Relaxed surfaces of VH (Fm-3m)

Miller indices refer to the conventional cell with roughly a = 3.9 Å. A slab's termination, or an adsorbate's site, needn't be the most stable one. Unless it was free, the lattice is the bulk crystal's, which may come from another functional.

A (111) slab with H beyond the crystal's formula (H7V6), relaxed in r2SCAN:
13
Lattice="2.7733 0 0 -1.3867 2.4018 0 0 0 28.1465" pbc="T T F"
H 0 1.601 7.366
V 0 0 8.33
H 1.387 0.801 9.421
V 0 1.601 10.639
H 0 0 11.782
V 1.387 0.801 12.936
H 0 1.601 14.073
V 0 0 15.21
H 1.387 0.801 16.364
V 0 1.601 17.507
H 0 0 18.725
V 1.387 0.801 19.817
H 0 1.601 20.781
